Relaxed crystal structures

Ba2SiO3(CO3) (P21), relaxed in r2SCAN:
{"group": "P2_1", "cell": {"a": 5.44, "b": 4.566, "c": 12.961, "beta": 103.99}, "sites": [["Ba", "2a", 0.4833, 0.1734, 0.8603], ["Ba", "2a", 0.7759, 0.729, 0.6254], ["Si", "2a", 0.0175, 0.628, 0.927], ["C", "2a", 0.2618, 0.3347, 0.6234], ["O", "2a", 0.988, 0.7741, 0.0417], ["O", "2a", 0.2986, 0.6898, 0.9151], ["O", "2a", 0.7847, 0.6978, 0.8286], ["O", "2a", 0.1012, 0.2427, 0.6748], ["O", "2a", 0.481, 0.2093, 0.6369], ["O", "2a", 0.2107, 0.5566, 0.5606]]}

Ba2ThHfO6 (R-3), relaxed in r2SCAN:
{"group": "R-3", "cell": {"a": 6.17, "c": 14.942}, "sites": [["Ba", "6c", 0, 0, 0.2516], ["Th", "3a", 0, 0, 0], ["Hf", "3b", 0, 0, 0.5], ["O", "18f", 0.0182, 0.4509, 0.2471]]}

Ba2SiO3(CO3) (P1), relaxed in r2SCAN:
{"group": "P1", "cell": {"a": 5.436, "b": 4.574, "c": 13.343, "alpha": 80.79, "beta": 101.87, "gamma": 90.27}, "sites": [["Ba", "1a", 0.4833, 0.2423, 0.8622], ["Ba", "1a", 0.4963, 0.6199, 0.1376], ["Ba", "1a", 0.8117, 0.8984, 0.6362], ["Ba", "1a", 0.1733, -0.0045, 0.3645], ["Si", "1a", 0.0116, 0.6629, 0.9289], ["Si", "1a", 0.9677, 0.0962, 0.0708], ["C", "1a", 0.3065, 0.5067, 0.6287], ["C", "1a", 0.6787, 0.3868, 0.3725], ["O", "1a", 0.9722, 0.756, 0.0407], ["O", "1a", 0.0046, 0.2948, 0.9587], ["O", "1a", 0.2931, 0.7321, 0.9162], ["O", "1a", 0.6878, 0.1545, 0.0848], ["O", "1a", 0.7859, 0.7764, 0.8337], ["O", "1a", 0.1958, 0.1145, 0.1661], ["O", "1a", 0.1273, 0.3845, 0.6695], ["O", "1a", 0.8575, 0.5106, 0.332], ["O", "1a", 0.5279, 0.3827, 0.6523], ["O", "1a", 0.4561, 0.508, 0.3482], ["O", "1a", 0.2681, 0.7616, 0.5698], ["O", "1a", 0.7183, 0.1322, 0.4316]]}
